Relaxed crystal structures

GeSbTe (P-3m1), relaxed in vdW-DF3-opt2:
{"group": "P-3m1", "cell": {"a": 4.186, "c": 11.465}, "sites": [["Sb", "2d", "1/3", "2/3", 0.0699], ["Ge", "2c", 0, 0, 0.2509], ["Te", "2d", "1/3", "2/3", 0.6242]]}

Ge2SbTe2 (R-3m), relaxed in vdW-DF3-opt2:
{"group": "R-3m", "cell": {"a": 4.182, "c": 56.012}, "sites": [["Sb", "6c", 0, 0, 0.3478], ["Ge", "6c", 0, 0, 0.0509], ["Ge", "6c", 0, 0, 0.449], ["Te", "6c", 0, 0, 0.7433], ["Te", "6c", 0, 0, 0.1413]]}

BiGeTe (P-3m1), relaxed in vdW-DF3-opt2:
{"group": "P-3m1", "cell": {"a": 4.269, "c": 11.619}, "sites": [["Bi", "2d", "1/3", "2/3", 0.076], ["Ge", "2c", 0, 0, 0.2633], ["Te", "2d", "1/3", "2/3", 0.6167]]}

Bi2Ge2Te5 (P-3m1), relaxed in vdW-DF3-opt2:
{"group": "P-3m1", "cell": {"a": 4.299, "c": 17.544}, "sites": [["Te", "1a", 0, 0, 0], ["Bi", "2d", "1/3", "2/3", 0.1195], ["Te", "2d", "1/3", "2/3", 0.7775], ["Ge", "2c", 0, 0, 0.3432], ["Te", "2d", "1/3", "2/3", 0.4228]]}

Ge2Sb2Te5 (P-3m1), relaxed in vdW-DF3-opt2:
{"group": "P-3m1", "cell": {"a": 4.246, "c": 17.402}, "sites": [["Te", "1a", 0, 0, 0], ["Sb", "2d", "1/3", "2/3", 0.1158], ["Te", "2d", "1/3", "2/3", 0.7833], ["Ge", "2c", 0, 0, 0.3388], ["Te", "2d", "1/3", "2/3", 0.4206]]}

Ge2Sb2Te5 (R-3m), relaxed in vdW-DF3-opt2:
{"group": "R-3m", "cell": {"a": 4.22, "c": 53.716}, "sites": [["Te", "3a", 0, 0, 0], ["Sb", "6c", 0, 0, 0.7045], ["Te", "6c", 0, 0, 0.404], ["Ge", "6c", 0, 0, 0.1106], ["Te", "6c", 0, 0, 0.8041]]}
